Relaxed structures from a DFT study of an adlayer of CH3O on Mo/N-terminated β-Mo2N(001)

They can include metastable forms and reference structures, such as a clean host or a free molecule. Learned potentials proposed many of the starting structures, and made any amorphous part.

A slab (C9H27Mo72N36O9), relaxed in rev-vdW-DF2 with the first 72 atoms held:
153
Lattice="12.0037 0 0 -3.0009 9.0027 0 0 0 27.5" pbc="T T F"
Mo 1.511 1.5 6
Mo 7.512 1.5 6
Mo -1.49 4.501 6
Mo 4.511 4.501 6
Mo 1.51 7.502 6
Mo 7.512 7.502 6
N 0.01 0 6.094
N 6.012 0 6.094
N 3.011 3.001 6.094
N 9.013 3.001 6.094
N 0.01 6.002 6.094
N 6.012 6.002 6.094
Mo 4.511 1.5 6.189
Mo 10.513 1.5 6.189
Mo 1.511 4.501 6.189
Mo 7.512 4.501 6.189
Mo -1.49 7.502 6.189
Mo 4.511 7.502 6.189
Mo 3.011 0 7.997
Mo 9.013 0 7.997
Mo 0.01 3.001 7.997
Mo 6.012 3.001 7.997
Mo 3.011 6.002 7.997
Mo 9.013 6.002 7.997
N 1.511 1.5 8.091
N 7.512 1.5 8.091
N -1.49 4.501 8.091
N 4.511 4.501 8.091
N 1.51 7.502 8.091
N 7.512 7.502 8.091
Mo 0.01 0 8.185
Mo 6.012 0 8.185
Mo 3.011 3.001 8.185
Mo 9.013 3.001 8.185
Mo 0.01 6.002 8.185
Mo 6.012 6.002 8.185
Mo 4.511 1.5 9.993
Mo 10.513 1.5 9.993
Mo 1.511 4.501 9.993
Mo 7.512 4.501 9.993
Mo -1.49 7.502 9.993
Mo 4.511 7.502 9.993
N 3.011 0 10.088
N 9.013 0 10.088
N 0.01 3.001 10.088
N 6.012 3.001 10.088
N 3.011 6.002 10.088
N 9.013 6.002 10.088
Mo 1.511 1.5 10.182
Mo 7.512 1.5 10.182
Mo -1.49 4.501 10.182
Mo 4.511 4.501 10.182
Mo 1.51 7.502 10.182
Mo 7.512 7.502 10.182
Mo 0.01 0 11.99
Mo 6.012 0 11.99
Mo 3.011 3.001 11.99
Mo 9.013 3.001 11.99
Mo 0.01 6.002 11.99
Mo 6.012 6.002 11.99
N 4.511 1.5 12.084
N 10.513 1.5 12.084
N 1.511 4.501 12.084
N 7.512 4.501 12.084
N -1.49 7.502 12.084
N 4.511 7.502 12.084
Mo 3.011 0 12.178
Mo 9.013 0 12.178
Mo 0.01 3.001 12.178
Mo 6.012 3.001 12.178
Mo 3.011 6.002 12.178
Mo 9.013 6.002 12.178
N 2.993 2.984 14.021
N 5.995 5.985 14.018
N 8.995 8.987 14.023
Mo 1.491 1.488 14.105
N 9.007 2.999 14.121
Mo 4.502 4.48 14.094
N 0.004 5.998 14.121
Mo 7.498 7.487 14.089
N 3.006 8.998 14.13
Mo 4.487 1.491 14.226
Mo 7.506 1.498 14.154
Mo 10.5 1.474 14.223
Mo -1.495 4.496 14.153
Mo 1.497 4.471 14.218
Mo 7.481 4.492 14.22
Mo -1.518 7.491 14.218
Mo 1.506 7.498 14.153
Mo 4.502 7.477 14.222
Mo 3.111 0.041 15.939
Mo 9.061 0.1 15.941
Mo 9.114 6.043 15.94
Mo 3.059 6.097 15.931
Mo 6.114 3.027 15.96
Mo 0.051 3.104 15.95
Mo 0.02 0.009 16.142
Mo 3.012 3.007 16.139
Mo 6.022 6.005 16.131
N 7.242 1.207 16.203
N 1.515 1.508 16.207
Mo 8.738 2.734 16.184
N 10.234 4.222 16.209
N 4.524 4.501 16.192
Mo -0.262 5.73 16.183
N 1.232 7.214 16.21
N 7.521 7.509 16.187
Mo 2.732 8.72 16.193
O 4.332 0.482 17.64
O 9.534 1.371 17.622
O 0.504 4.357 17.63
O -1.652 6.514 17.619
O 3.504 7.305 17.636
O 7.358 3.435 17.654
O 0.002 0.011 18.062
O 3.043 3.005 18.064
O 6.026 6.026 18.053
H 4.545 4.314 18.641
H 7.295 7.561 18.634
H 1.377 1.445 18.664
C 3.151 6.911 18.949
C 4.012 0.155 18.979
C 9.22 1.208 18.989
C 4.008 3.418 18.993
C 0.426 4.184 19.029
C -1.923 6.295 18.988
H 2.094 6.601 19.014
C 6.484 6.924 19.024
C 0.599 0.778 19.07
H 8.165 0.91 19.134
C 7.278 3.593 19.055
H 0.625 8.127 19.068
H 4.748 2.617 19.155
H 9.873 5.231 19.197
H 3.786 6.065 19.246
H 3.242 0.852 19.337
H 1.237 3.514 19.349
H -0.544 3.75 19.332
H 6.525 4.352 19.292
H 9.207 6.897 19.276
H 9.871 0.433 19.416
H 5.655 7.567 19.36
H 9.404 2.149 19.532
H 8.25 3.932 19.45
H 0.552 5.153 19.539
H 4.903 0.26 19.62
H -0.161 1.396 19.58
H 7.005 2.646 19.553
H -1.062 6.612 19.601
H 3.323 7.74 19.656
H 1.054 0.11 19.827
H 6.859 6.367 19.906
H 3.522 3.641 19.963

A slab (C9H27Mo72N36O9), relaxed in rev-vdW-DF2 with the first 72 atoms held:
153
Lattice="12.0037 0 0 -3.0009 9.0027 0 0 0 27.5" pbc="T T F"
Mo 1.511 1.5 6
Mo 7.512 1.5 6
Mo -1.49 4.501 6
Mo 4.511 4.501 6
Mo 1.51 7.502 6
Mo 7.512 7.502 6
N 0.01 0 6.094
N 6.012 0 6.094
N 3.011 3.001 6.094
N 9.013 3.001 6.094
N 0.01 6.002 6.094
N 6.012 6.002 6.094
Mo 4.511 1.5 6.189
Mo 10.513 1.5 6.189
Mo 1.511 4.501 6.189
Mo 7.512 4.501 6.189
Mo -1.49 7.502 6.189
Mo 4.511 7.502 6.189
Mo 3.011 0 7.997
Mo 9.013 0 7.997
Mo 0.01 3.001 7.997
Mo 6.012 3.001 7.997
Mo 3.011 6.002 7.997
Mo 9.013 6.002 7.997
N 1.511 1.5 8.091
N 7.512 1.5 8.091
N -1.49 4.501 8.091
N 4.511 4.501 8.091
N 1.51 7.502 8.091
N 7.512 7.502 8.091
Mo 0.01 0 8.185
Mo 6.012 0 8.185
Mo 3.011 3.001 8.185
Mo 9.013 3.001 8.185
Mo 0.01 6.002 8.185
Mo 6.012 6.002 8.185
Mo 4.511 1.5 9.993
Mo 10.513 1.5 9.993
Mo 1.511 4.501 9.993
Mo 7.512 4.501 9.993
Mo -1.49 7.502 9.993
Mo 4.511 7.502 9.993
N 3.011 0 10.088
N 9.013 0 10.088
N 0.01 3.001 10.088
N 6.012 3.001 10.088
N 3.011 6.002 10.088
N 9.013 6.002 10.088
Mo 1.511 1.5 10.182
Mo 7.512 1.5 10.182
Mo -1.49 4.501 10.182
Mo 4.511 4.501 10.182
Mo 1.51 7.502 10.182
Mo 7.512 7.502 10.182
Mo 0.01 0 11.99
Mo 6.012 0 11.99
Mo 3.011 3.001 11.99
Mo 9.013 3.001 11.99
Mo 0.01 6.002 11.99
Mo 6.012 6.002 11.99
N 4.511 1.5 12.084
N 10.513 1.5 12.084
N 1.511 4.501 12.084
N 7.512 4.501 12.084
N -1.49 7.502 12.084
N 4.511 7.502 12.084
Mo 3.011 0 12.178
Mo 9.013 0 12.178
Mo 0.01 3.001 12.178
Mo 6.012 3.001 12.178
Mo 3.011 6.002 12.178
Mo 9.013 6.002 12.178
N 8.993 2.986 14.013
N -0.006 5.983 14.019
N 2.992 8.983 14.023
N 0.007 -0.001 14.115
Mo 7.484 1.499 14.073
N 3.009 2.994 14.129
Mo 10.494 4.49 14.103
N 6.008 6 14.114
Mo 1.492 7.489 14.114
Mo 7.516 7.494 14.122
Mo 1.505 1.493 14.162
Mo 4.507 1.474 14.225
Mo 10.482 1.49 14.223
Mo 1.484 4.479 14.225
Mo 4.516 4.494 14.155
Mo 7.503 4.47 14.231
Mo -1.5 7.47 14.231
Mo 4.474 7.487 14.217
Mo 9.1 0.03 15.919
Mo 0.112 3.042 15.949
Mo 3.106 6.046 15.944
Mo 3.05 0.098 15.959
Mo 6.048 3.102 15.979
Mo 9.053 6.092 15.955
Mo 6.023 0.002 16.141
Mo 9.037 3 16.122
Mo 0.027 5.994 16.135
N 1.223 1.217 16.217
N 7.52 1.513 16.16
Mo 2.747 2.716 16.195
N 4.224 4.225 16.193
N -1.483 4.507 16.202
Mo 5.736 5.732 16.178
N 7.232 7.217 16.152
N 1.517 7.507 16.222
Mo 8.731 8.727 16.182
O 1.383 3.505 17.634
O 4.372 6.555 17.602
O 10.269 0.401 17.664
O 3.464 1.312 17.665
O 6.28 4.4 17.73
O 9.272 7.362 17.695
O 9.074 2.93 18.028
O 6.098 0.076 18.065
O 0.042 5.952 18.058
H 7.623 1.38 18.638
H 8.043 5.112 18.61
H 10.551 4.203 18.733
H 1.485 7.324 18.654
H -1.007 7.989 18.668
H 7.205 7.64 18.787
C 6.615 1.053 18.939
H 5.971 1.951 18.944
C 7.083 4.637 18.873
C -2.017 7.618 18.884
C 6.937 8.707 18.858
C 1.222 3.16 18.995
C 9.961 3.318 19.036
C 4.26 6.314 18.99
C 0.946 6.432 19.015
C 3.507 1.124 19.066
H 0.9 2.11 19.114
H 5.858 8.793 19.051
H 4.084 5.242 19.205
H 4.189 0.293 19.296
H 10.643 2.482 19.261
H 1.685 5.654 19.254
H 7.29 3.69 19.389
H 0.465 3.816 19.446
H 3.438 6.921 19.392
H 2.514 0.895 19.482
H 2.172 3.308 19.534
H 5.184 6.63 19.497
H -1.931 6.695 19.48
H -2.555 8.379 19.476
H 3.889 2.036 19.554
H 6.544 5.3 19.567
H 10.477 0.154 19.712
H 0.406 6.687 19.948
H 6.646 0.646 19.967
H 9.401 3.56 19.96

A slab (C9H27Mo72N36O9), relaxed in rev-vdW-DF2 with the first 72 atoms held:
153
Lattice="12.0037 0 0 -3.0009 9.0027 0 0 0 27.5" pbc="T T F"
Mo 1.511 1.5 6
Mo 7.512 1.5 6
Mo -1.49 4.501 6
Mo 4.511 4.501 6
Mo 1.51 7.502 6
Mo 7.512 7.502 6
N 0.01 0 6.094
N 6.012 0 6.094
N 3.011 3.001 6.094
N 9.013 3.001 6.094
N 0.01 6.002 6.094
N 6.012 6.002 6.094
Mo 4.511 1.5 6.189
Mo 10.513 1.5 6.189
Mo 1.511 4.501 6.189
Mo 7.512 4.501 6.189
Mo -1.49 7.502 6.189
Mo 4.511 7.502 6.189
Mo 3.011 0 7.997
Mo 9.013 0 7.997
Mo 0.01 3.001 7.997
Mo 6.012 3.001 7.997
Mo 3.011 6.002 7.997
Mo 9.013 6.002 7.997
N 1.511 1.5 8.091
N 7.512 1.5 8.091
N -1.49 4.501 8.091
N 4.511 4.501 8.091
N 1.51 7.502 8.091
N 7.512 7.502 8.091
Mo 0.01 0 8.185
Mo 6.012 0 8.185
Mo 3.011 3.001 8.185
Mo 9.013 3.001 8.185
Mo 0.01 6.002 8.185
Mo 6.012 6.002 8.185
Mo 4.511 1.5 9.993
Mo 10.513 1.5 9.993
Mo 1.511 4.501 9.993
Mo 7.512 4.501 9.993
Mo -1.49 7.502 9.993
Mo 4.511 7.502 9.993
N 3.011 0 10.088
N 9.013 0 10.088
N 0.01 3.001 10.088
N 6.012 3.001 10.088
N 3.011 6.002 10.088
N 9.013 6.002 10.088
Mo 1.511 1.5 10.182
Mo 7.512 1.5 10.182
Mo -1.49 4.501 10.182
Mo 4.511 4.501 10.182
Mo 1.51 7.502 10.182
Mo 7.512 7.502 10.182
Mo 0.01 0 11.99
Mo 6.012 0 11.99
Mo 3.011 3.001 11.99
Mo 9.013 3.001 11.99
Mo 0.01 6.002 11.99
Mo 6.012 6.002 11.99
N 4.511 1.5 12.084
N 10.513 1.5 12.084
N 1.511 4.501 12.084
N 7.512 4.501 12.084
N -1.49 7.502 12.084
N 4.511 7.502 12.084
Mo 3.011 0 12.178
Mo 9.013 0 12.178
Mo 0.01 3.001 12.178
Mo 6.012 3.001 12.178
Mo 3.011 6.002 12.178
Mo 9.013 6.002 12.178
N 2.992 2.981 14.022
N 5.992 5.987 14.014
N 8.997 8.984 14.019
Mo 1.492 1.487 14.113
Mo 7.516 1.492 14.122
N 9.01 3.001 14.114
Mo 4.483 4.5 14.075
N 0.008 5.995 14.129
Mo 7.493 7.492 14.103
N 3.007 9.001 14.114
Mo 4.474 1.486 14.217
Mo 10.504 1.468 14.232
Mo -1.496 4.493 14.162
Mo 1.507 4.475 14.225
Mo 7.481 4.491 14.223
Mo -1.517 7.48 14.225
Mo 1.515 7.495 14.155
Mo 4.503 7.471 14.231
Mo 3.106 0.045 15.944
Mo 6.1 3.031 15.919
Mo 9.115 6.042 15.949
Mo 9.053 0.09 15.955
Mo 0.05 3.099 15.96
Mo 3.047 6.103 15.979
Mo 3.023 3.004 16.141
Mo 6.036 6 16.122
Mo -2.974 8.994 16.135
N 7.232 1.215 16.151
N 1.517 1.505 16.22
Mo 8.731 2.726 16.182
N 10.227 4.218 16.217
N 4.519 4.514 16.162
Mo -0.254 5.717 16.194
N 1.224 7.226 16.193
N 7.52 7.507 16.202
Mo 2.736 8.733 16.178
O 4.372 0.553 17.602
O -1.618 6.505 17.634
O 9.271 1.362 17.695
O 7.267 3.4 17.665
O 0.464 4.313 17.665
O 3.282 7.403 17.73
O 6.073 5.929 18.029
O 3.098 3.076 18.065
O -2.961 8.953 18.058
H 4.623 4.378 18.642
H 5.047 8.113 18.608
H 1.484 1.321 18.657
H 10.999 1.989 18.665
H 7.549 7.203 18.735
H 7.208 1.636 18.788
C 9.988 1.621 18.883
C 6.935 2.702 18.858
C 3.614 4.053 18.94
H 2.972 4.952 18.942
C 4.085 7.641 18.872
C 4.259 0.306 18.989
C 0.943 0.428 19.016
H 5.855 2.784 19.047
C -1.779 6.158 18.994
C 6.96 6.317 19.036
C 0.509 4.125 19.067
H 9.903 5.107 19.111
H 1.083 8.236 19.199
H 1.19 3.295 19.296
H 7.643 5.482 19.259
H -1.319 8.651 19.255
H 3.435 0.91 19.393
H 4.289 6.695 19.39
H 9.467 6.812 19.446
H 5.181 0.622 19.499
H 10.071 0.7 19.483
H 9.451 2.386 19.472
H -0.484 3.896 19.484
H -0.83 6.305 19.533
H 0.891 5.037 19.555
H 3.548 8.308 19.563
H 7.469 3.155 19.713
H 0.403 0.682 19.949
H 3.641 3.646 19.969
H 6.401 6.556 19.962

A slab (C9H27Mo72N36O9), relaxed in rev-vdW-DF2 with the first 72 atoms held:
153
Lattice="12.0037 0 0 -3.0009 9.0027 0 0 0 27.5" pbc="T T F"
Mo 1.511 1.5 6
Mo 7.512 1.5 6
Mo -1.49 4.501 6
Mo 4.511 4.501 6
Mo 1.51 7.502 6
Mo 7.512 7.502 6
N 0.01 0 6.094
N 6.012 0 6.094
N 3.011 3.001 6.094
N 9.013 3.001 6.094
N 0.01 6.002 6.094
N 6.012 6.002 6.094
Mo 4.511 1.5 6.189
Mo 10.513 1.5 6.189
Mo 1.511 4.501 6.189
Mo 7.512 4.501 6.189
Mo -1.49 7.502 6.189
Mo 4.511 7.502 6.189
Mo 3.011 0 7.997
Mo 9.013 0 7.997
Mo 0.01 3.001 7.997
Mo 6.012 3.001 7.997
Mo 3.011 6.002 7.997
Mo 9.013 6.002 7.997
N 1.511 1.5 8.091
N 7.512 1.5 8.091
N -1.49 4.501 8.091
N 4.511 4.501 8.091
N 1.51 7.502 8.091
N 7.512 7.502 8.091
Mo 0.01 0 8.185
Mo 6.012 0 8.185
Mo 3.011 3.001 8.185
Mo 9.013 3.001 8.185
Mo 0.01 6.002 8.185
Mo 6.012 6.002 8.185
Mo 4.511 1.5 9.993
Mo 10.513 1.5 9.993
Mo 1.511 4.501 9.993
Mo 7.512 4.501 9.993
Mo -1.49 7.502 9.993
Mo 4.511 7.502 9.993
N 3.011 0 10.088
N 9.013 0 10.088
N 0.01 3.001 10.088
N 6.012 3.001 10.088
N 3.011 6.002 10.088
N 9.013 6.002 10.088
Mo 1.511 1.5 10.182
Mo 7.512 1.5 10.182
Mo -1.49 4.501 10.182
Mo 4.511 4.501 10.182
Mo 1.51 7.502 10.182
Mo 7.512 7.502 10.182
Mo 0.01 0 11.99
Mo 6.012 0 11.99
Mo 3.011 3.001 11.99
Mo 9.013 3.001 11.99
Mo 0.01 6.002 11.99
Mo 6.012 6.002 11.99
N 4.511 1.5 12.084
N 10.513 1.5 12.084
N 1.511 4.501 12.084
N 7.512 4.501 12.084
N -1.49 7.502 12.084
N 4.511 7.502 12.084
Mo 3.011 0 12.178
Mo 9.013 0 12.178
Mo 0.01 3.001 12.178
Mo 6.012 3.001 12.178
Mo 3.011 6.002 12.178
Mo 9.013 6.002 12.178
N 6.006 0 14.029
N 9.007 3.001 14.029
N 0.005 6.002 14.029
Mo 1.515 1.485 14.118
Mo 7.496 1.506 14.103
N 3.005 2.999 14.11
Mo 4.516 4.486 14.118
Mo 10.497 4.507 14.101
N 6.005 5.999 14.11
Mo 1.494 7.508 14.102
Mo 7.517 7.487 14.118
N -2.998 9 14.11
Mo 4.501 1.467 14.232
Mo 10.472 1.481 14.224
Mo 1.469 4.482 14.224
Mo 7.502 4.468 14.232
Mo -1.501 7.469 14.232
Mo 4.47 7.483 14.224
Mo 9.096 0.012 15.917
Mo 0.093 3.013 15.916
Mo 3.094 6.014 15.917
Mo 3.049 0.077 15.958
Mo 6.049 3.078 15.958
Mo 9.05 6.079 15.958
N 1.22 1.184 16.139
N 4.22 4.185 16.139
N 7.221 7.186 16.139
N 7.531 1.505 16.206
Mo 2.715 2.703 16.172
Mo 9.014 2.982 16.153
N -1.472 4.506 16.204
Mo 5.715 5.704 16.172
Mo 0.012 5.984 16.153
N 1.529 7.507 16.205
Mo 8.717 8.704 16.172
Mo 3.013 8.985 16.153
O 10.197 0.284 17.708
O 3.341 1.394 17.67
O 1.194 3.284 17.708
O 6.342 4.394 17.671
O 4.195 6.285 17.708
O 9.343 7.395 17.671
O 6.147 0.047 18.069
O 9.151 3.046 18.069
O 0.147 6.047 18.069
H 1.156 1.374 18.55
H 4.157 4.376 18.551
H 7.158 7.378 18.551
H -0.296 2.383 18.844
C 0.803 2.394 18.753
H 2.705 5.385 18.845
C 3.804 5.396 18.754
H 5.707 8.388 18.846
C 6.806 8.398 18.755
H 4.941 1.847 18.924
H 7.943 4.849 18.923
H -1.061 7.848 18.925
H 7.929 1.612 18.965
C 3.847 1.707 18.952
H -1.075 4.612 18.963
C 6.849 4.708 18.951
H 1.926 7.613 18.963
C -2.155 7.709 18.952
C 8.765 2.299 19.192
C -0.239 5.299 19.192
C 2.762 8.3 19.192
H 3.375 2.631 19.319
H 6.377 5.633 19.319
H -2.626 8.634 19.318
H 9.623 1.717 19.555
H 0.619 4.717 19.555
H 3.621 7.718 19.553
H 3.6 0.895 19.655
H 1.233 2.729 19.714
H 6.602 3.897 19.656
H 4.235 5.731 19.715
H 9.601 6.898 19.656
H 7.237 8.733 19.715
H 8.466 2.982 20.005
H -0.538 5.981 20.005
H 2.463 8.98 20.006

A slab (C10H30Mo72N36O10), relaxed in rev-vdW-DF2 with the first 72 atoms held:
158
Lattice="12.0037 0 0 -3.0009 9.0027 0 0 0 27.5" pbc="T T F"
Mo 1.511 1.5 6
Mo 7.512 1.5 6
Mo -1.49 4.501 6
Mo 4.511 4.501 6
Mo 1.51 7.502 6
Mo 7.512 7.502 6
N 0.01 0 6.094
N 6.012 0 6.094
N 3.011 3.001 6.094
N 9.013 3.001 6.094
N 0.01 6.002 6.094
N 6.012 6.002 6.094
Mo 4.511 1.5 6.189
Mo 10.513 1.5 6.189
Mo 1.511 4.501 6.189
Mo 7.512 4.501 6.189
Mo -1.49 7.502 6.189
Mo 4.511 7.502 6.189
Mo 3.011 0 7.997
Mo 9.013 0 7.997
Mo 0.01 3.001 7.997
Mo 6.012 3.001 7.997
Mo 3.011 6.002 7.997
Mo 9.013 6.002 7.997
N 1.511 1.5 8.091
N 7.512 1.5 8.091
N -1.49 4.501 8.091
N 4.511 4.501 8.091
N 1.51 7.502 8.091
N 7.512 7.502 8.091
Mo 0.01 0 8.185
Mo 6.012 0 8.185
Mo 3.011 3.001 8.185
Mo 9.013 3.001 8.185
Mo 0.01 6.002 8.185
Mo 6.012 6.002 8.185
Mo 4.511 1.5 9.993
Mo 10.513 1.5 9.993
Mo 1.511 4.501 9.993
Mo 7.512 4.501 9.993
Mo -1.49 7.502 9.993
Mo 4.511 7.502 9.993
N 3.011 0 10.088
N 9.013 0 10.088
N 0.01 3.001 10.088
N 6.012 3.001 10.088
N 3.011 6.002 10.088
N 9.013 6.002 10.088
Mo 1.511 1.5 10.182
Mo 7.512 1.5 10.182
Mo -1.49 4.501 10.182
Mo 4.511 4.501 10.182
Mo 1.51 7.502 10.182
Mo 7.512 7.502 10.182
Mo 0.01 0 11.99
Mo 6.012 0 11.99
Mo 3.011 3.001 11.99
Mo 9.013 3.001 11.99
Mo 0.01 6.002 11.99
Mo 6.012 6.002 11.99
N 4.511 1.5 12.084
N 10.513 1.5 12.084
N 1.511 4.501 12.084
N 7.512 4.501 12.084
N -1.49 7.502 12.084
N 4.511 7.502 12.084
Mo 3.011 0 12.178
Mo 9.013 0 12.178
Mo 0.01 3.001 12.178
Mo 6.012 3.001 12.178
Mo 3.011 6.002 12.178
Mo 9.013 6.002 12.178
Mo 7.539 1.473 14.03
N 3.002 2.977 14.02
N 5.983 5.998 14.028
Mo 1.515 7.489 14.042
N 8.986 8.987 14.031
N 6.022 0.01 14.083
Mo 1.499 1.488 14.088
N 9.021 3.021 14.074
Mo -1.49 4.505 14.146
Mo 4.484 4.502 14.087
N 0.025 6.01 14.121
Mo 4.479 1.463 14.241
Mo 10.535 1.504 14.221
Mo 1.54 4.48 14.234
Mo 7.47 4.519 14.214
Mo -1.523 7.494 14.236
Mo 4.495 7.46 14.238
Mo 7.452 7.538 14.161
Mo 3.138 0.002 15.933
Mo 0.066 3.087 15.943
Mo 6.104 3.105 15.92
N 7.265 1.378 16.041
Mo 9.113 6.076 15.951
Mo 8.914 0.068 16.105
Mo 8.797 2.83 16.123
Mo 3.055 2.94 16.133
Mo 3.009 5.976 16.058
N 1.341 7.267 16.086
Mo 2.872 8.807 16.124
Mo 0.01 0.016 16.15
N 1.529 1.485 16.187
N 10.259 4.271 16.202
N 4.546 4.492 16.186
Mo -0.226 5.731 16.18
Mo 6.058 6.049 16.152
N 7.517 7.538 16.251
O 4.375 0.281 17.65
O 7.376 3.525 17.596
O -1.591 6.536 17.619
O 9.304 1.542 17.674
O 0.362 4.268 17.663
O 4.329 8.408 17.662
O 3.184 2.775 18.036
O 2.784 5.874 17.985
O 0.088 0.004 18.076
O 6.151 6.058 18.068
H 11.129 2.151 18.445
H 6.848 1.229 18.559
H 7.382 7.641 18.634
H 1.746 1.117 18.686
H 4.808 3.845 18.709
H 1.61 7.474 18.667
H -0.027 8.149 18.677
C 1.038 8.408 18.729
C 7.162 0.21 18.821
C 10.132 1.827 18.776
H 4.93 2.061 18.855
C 4.252 2.925 18.932
C -1.789 6.065 18.938
C 7.429 3.685 18.999
C 0.69 4.189 19.035
H 10.135 4.966 18.964
C 0.917 0.51 19.089
C 6.68 6.902 19.056
H 1.58 3.558 19.165
H 4.488 5.809 19.16
C 3.402 5.909 19.243
H 8.294 4.307 19.268
H 9.297 6.515 19.344
H 8.104 0.276 19.386
H 10.243 0.932 19.406
H 9.682 2.632 19.38
H 6.528 4.197 19.355
H 0.9 5.194 19.422
H 7.518 2.716 19.517
H 3.4 8.766 19.477
H -0.15 3.761 19.612
H -0.94 6.361 19.578
H 5.864 7.431 19.573
H -1.678 8.679 19.687
H 1.224 8.924 19.69
H 0.334 1.143 19.784
H 7.21 6.297 19.815
H 3.172 6.855 19.765
H 3.014 5.091 19.871
H 3.867 2.981 19.968

A slab (C10H30Mo72N36O10), relaxed in rev-vdW-DF2 with the first 72 atoms held:
158
Lattice="12.0037 0 0 -3.0009 9.0027 0 0 0 27.5" pbc="T T F"
Mo 1.511 1.5 6
Mo 7.512 1.5 6
Mo -1.49 4.501 6
Mo 4.511 4.501 6
Mo 1.51 7.502 6
Mo 7.512 7.502 6
N 0.01 0 6.094
N 6.012 0 6.094
N 3.011 3.001 6.094
N 9.013 3.001 6.094
N 0.01 6.002 6.094
N 6.012 6.002 6.094
Mo 4.511 1.5 6.189
Mo 10.513 1.5 6.189
Mo 1.511 4.501 6.189
Mo 7.512 4.501 6.189
Mo -1.49 7.502 6.189
Mo 4.511 7.502 6.189
Mo 3.011 0 7.997
Mo 9.013 0 7.997
Mo 0.01 3.001 7.997
Mo 6.012 3.001 7.997
Mo 3.011 6.002 7.997
Mo 9.013 6.002 7.997
N 1.511 1.5 8.091
N 7.512 1.5 8.091
N -1.49 4.501 8.091
N 4.511 4.501 8.091
N 1.51 7.502 8.091
N 7.512 7.502 8.091
Mo 0.01 0 8.185
Mo 6.012 0 8.185
Mo 3.011 3.001 8.185
Mo 9.013 3.001 8.185
Mo 0.01 6.002 8.185
Mo 6.012 6.002 8.185
Mo 4.511 1.5 9.993
Mo 10.513 1.5 9.993
Mo 1.511 4.501 9.993
Mo 7.512 4.501 9.993
Mo -1.49 7.502 9.993
Mo 4.511 7.502 9.993
N 3.011 0 10.088
N 9.013 0 10.088
N 0.01 3.001 10.088
N 6.012 3.001 10.088
N 3.011 6.002 10.088
N 9.013 6.002 10.088
Mo 1.511 1.5 10.182
Mo 7.512 1.5 10.182
Mo -1.49 4.501 10.182
Mo 4.511 4.501 10.182
Mo 1.51 7.502 10.182
Mo 7.512 7.502 10.182
Mo 0.01 0 11.99
Mo 6.012 0 11.99
Mo 3.011 3.001 11.99
Mo 9.013 3.001 11.99
Mo 0.01 6.002 11.99
Mo 6.012 6.002 11.99
N 4.511 1.5 12.084
N 10.513 1.5 12.084
N 1.511 4.501 12.084
N 7.512 4.501 12.084
N -1.49 7.502 12.084
N 4.511 7.502 12.084
Mo 3.011 0 12.178
Mo 9.013 0 12.178
Mo 0.01 3.001 12.178
Mo 6.012 3.001 12.178
Mo 3.011 6.002 12.178
Mo 9.013 6.002 12.178
N 0.013 0.011 14.037
N 6.015 0.011 14.037
N 3.021 2.981 14.029
N 9.023 2.981 14.029
Mo -1.483 4.505 13.974
Mo 4.519 4.505 13.974
N 0.005 6.01 14.046
N 6.007 6.01 14.047
Mo 1.537 1.476 14.139
Mo 7.539 1.476 14.139
Mo 1.524 7.516 14.095
Mo 7.526 7.515 14.095
Mo 1.488 4.527 14.226
Mo 7.49 4.527 14.226
Mo 4.503 1.505 14.283
Mo 10.505 1.504 14.283
Mo -1.491 7.5 14.262
Mo 4.511 7.5 14.262
Mo 2.933 5.883 15.929
Mo 8.935 5.883 15.929
Mo 3.034 0.02 16.042
Mo 9.036 0.019 16.042
Mo -0.037 2.969 16.011
Mo 5.965 2.97 16.011
N -1.448 4.524 16.016
N 4.553 4.523 16.016
Mo 2.878 3.16 16.058
Mo 8.881 3.16 16.058
Mo 0.031 6.075 16.156
Mo 6.033 6.075 16.156
N 1.594 7.511 16.195
N 7.595 7.511 16.194
Mo -2.911 9.001 16.158
Mo 3.091 9.001 16.158
N 1.565 1.535 16.25
N 7.567 1.535 16.251
O 2.481 4.511 17.655
O 8.483 4.513 17.655
O -0.452 2.832 17.895
O 5.549 2.832 17.894
O 3.238 0.039 17.965
O 9.239 0.037 17.965
O -0.166 6.057 18.033
O 5.837 6.055 18.034
O -2.745 8.897 18.055
O 3.258 8.898 18.055
H 2.419 1.845 18.563
H 8.428 1.846 18.565
H 4.322 4.549 18.616
H 10.324 4.556 18.617
H 2.271 7.176 18.613
H 8.272 7.172 18.608
C 3.256 4.52 18.854
C 9.258 4.522 18.854
C 2.977 0.983 18.956
C 8.984 0.981 18.957
C 2.87 7.992 19.041
C 8.873 7.986 19.038
C 0.101 2.764 19.177
C 6.106 2.761 19.175
H 0.986 3.414 19.256
H 6.992 3.409 19.252
H 3.929 1.341 19.386
H 9.937 1.336 19.386
H 0.382 1.728 19.424
H 6.385 1.725 19.42
H 9.049 3.616 19.446
C 0.065 6.28 19.39
C 6.064 6.279 19.391
H 3.043 3.618 19.451
H 2.985 5.401 19.456
H 8.982 5.398 19.46
H -2.232 7.567 19.521
H 3.768 7.575 19.528
H 0.175 7.356 19.588
H 6.176 7.355 19.588
H 0.978 5.755 19.716
H 6.975 5.753 19.721
H 2.368 0.533 19.765
H 8.374 0.534 19.767
H 2.262 8.501 19.811
H 8.266 8.493 19.811
H -0.643 3.114 19.918
H 5.364 3.112 19.919
H -0.775 5.885 19.988
H 5.221 5.887 19.986
